Relaxed structures from a DFT study of a free-standing (101) film of 5 cation layers cut from monoclinic (P21/c) HfO2; bare

They can include metastable forms, forms that only their symmetry keeps from distorting, and reference structures, such as a clean host or a free molecule. Many lattices were held, and may come from another functional. Learned potentials proposed many of the starting structures, and made any amorphous part.

A film (10 Hf and 20 O atoms), relaxed in r2SCAN+rVV10:
30
Lattice="5.1829 0 0 0 7.8778 0 0 0 21.9" pbc="T T F"
O 1.582 1.434 6.994
O 4.097 6.439 7.239
O 3.819 3.258 7.298
Hf 0.373 0.058 7.64
Hf 5.072 4.718 7.727
O 1.432 6.217 7.685
Hf 2.641 2.288 8.524
O 3.941 0.594 8.781
O 1.155 3.597 8.901
Hf 2.874 6.637 9.103
O 1.302 0.411 9.422
O 4.247 5.16 9.443
O 3.987 2.653 10.251
O 1.639 5.635 10.484
Hf 4.94 0.98 10.85
Hf 0.254 4.127 10.88
O 3.587 7.296 10.98
O 1.21 2.43 11.454
O 3.868 4.647 12.228
Hf 2.406 6.314 12.282
O 0.885 7.679 12.325
O 3.995 1.463 12.769
O 1.224 4.614 12.888
Hf 2.555 2.83 13.17
O 3.622 6.77 13.833
Hf 0.081 0.35 14.047
Hf 4.771 5.111 14.086
O 1.346 1.839 14.343
O 3.596 3.681 14.686
O 0.735 6.569 14.906
